Relaxed structures: P-6m2 MoP(10-10) on P42/mnm CoF2(100)

3 cells of MoP(10-10) on 2 of CoF2(100), with [0001] along [001]; the film is strained by +0.0% and −4.4% in the plane and +1.2% along its normal. The learned potential PET-MAD placed the film on the substrate, for up to three pairs of terminations. DFT then relaxed up to 6 Å on each side of the interface, with the rest of the substrate held and the rest of the film rigid, and the same atoms of each slab alone.

The interface (16 Co, 32 F, 15 Mo and 15 P atoms), relaxed in r2SCAN+rVV10:
78
Lattice="3.1789 0 0 0 9.2633 0 0 0 44.8" pbc="T T F"
F 3.176 1.695 6.547
F 3.176 6.327 6.547
Co 1.587 2.273 7.502
Co 1.587 6.904 7.502
F 0 3.332 8.379
F 0 7.963 8.379
F 1.589 0.962 8.999
F 1.589 5.594 8.999
Co 3.178 0.003 9.879
Co 3.178 4.634 9.879
F 1.588 3.704 10.778
F 1.588 8.336 10.778
F 0 1.393 11.314
F 0 6.025 11.314
Co 1.589 2.316 12.22
Co 1.589 6.947 12.22
F 0 3.226 13.13
F 0 7.858 13.13
F 1.589 0.91 13.625
F 1.589 5.542 13.625
Co 0 0 14.536
Co 0 4.632 14.536
F 1.589 3.721 15.446
F 1.589 8.353 15.446
F 0 1.405 15.941
F 0 6.037 15.941
Co 1.589 2.316 16.852
Co 1.589 6.947 16.852
F 0 3.226 17.762
F 0 7.858 17.762
F 1.589 0.91 18.257
F 1.589 5.542 18.257
Co 0 0 19.168
Co 0 4.632 19.168
F 1.589 3.669 19.928
F 1.59 8.315 20.098
F 0 1.379 20.582
F 0.001 6.008 20.673
Co 1.59 2.379 21.433
Co 1.59 6.944 21.601
F 0 3.476 22.017
F 0.001 7.878 22.499
F 1.591 0.884 22.765
F 1.59 5.609 23.177
Co 0.001 0.2 23.795
Co 0.001 4.41 23.787
F 1.59 3.183 23.994
F 1.591 8.584 24.73
P 0.001 1.182 26.053
P 0.001 4.189 26.141
P 0.001 7.097 26.244
Mo 1.591 8.79 27.117
Mo 1.591 2.63 27.247
Mo 1.591 5.664 27.327
P 0.001 8.804 28.959
P 0.001 2.615 29.061
P 0.001 5.712 29.129
Mo 1.591 1.06 30.015
Mo 1.591 7.282 30.036
Mo 1.591 4.154 30.062
P 0.001 1.077 31.896
P 0.001 4.165 31.896
P 0.001 7.253 31.896
Mo 1.591 2.621 32.864
Mo 1.591 5.709 32.864
Mo 1.591 8.797 32.864
P 3.178 2.622 34.725
P 3.178 5.71 34.725
P 3.178 8.798 34.725
Mo 1.59 1.077 35.689
Mo 1.59 4.165 35.689
Mo 1.59 7.253 35.689
P 0.001 1.076 37.587
P 0.001 4.163 37.587
P 0.001 7.251 37.587
Mo 1.59 2.621 38.352
Mo 1.59 5.709 38.352
Mo 1.59 8.796 38.352

The strained slab of P-6m2 MoP(10-10) alone (15 Mo and 15 P atoms), relaxed in r2SCAN+rVV10:
30
Lattice="3.1789 0 0 0 9.2633 0 0 0 25.6" pbc="T T F"
P 0.004 1.094 6.629
P 0.004 4.181 6.629
P 0.004 7.269 6.629
Mo 1.593 2.638 7.753
Mo 1.593 5.725 7.753
Mo 1.593 8.813 7.753
P 0.003 2.637 9.554
P 0.003 5.725 9.554
P 0.003 8.813 9.554
Mo 1.593 1.094 10.543
Mo 1.593 4.181 10.543
Mo 1.593 7.269 10.543
P 0.004 1.094 12.397
P 0.004 4.181 12.397
P 0.004 7.269 12.397
Mo 1.593 2.638 13.364
Mo 1.593 5.725 13.364
Mo 1.593 8.813 13.364
P 0.001 2.639 15.226
P 0.001 5.726 15.226
P 0.001 8.814 15.226
Mo 1.592 1.093 16.19
Mo 1.592 4.181 16.19
Mo 1.592 7.269 16.19
P 0.003 1.092 18.088
P 0.003 4.18 18.088
P 0.003 7.268 18.088
Mo 1.592 2.637 18.853
Mo 1.592 5.725 18.853
Mo 1.592 8.813 18.853
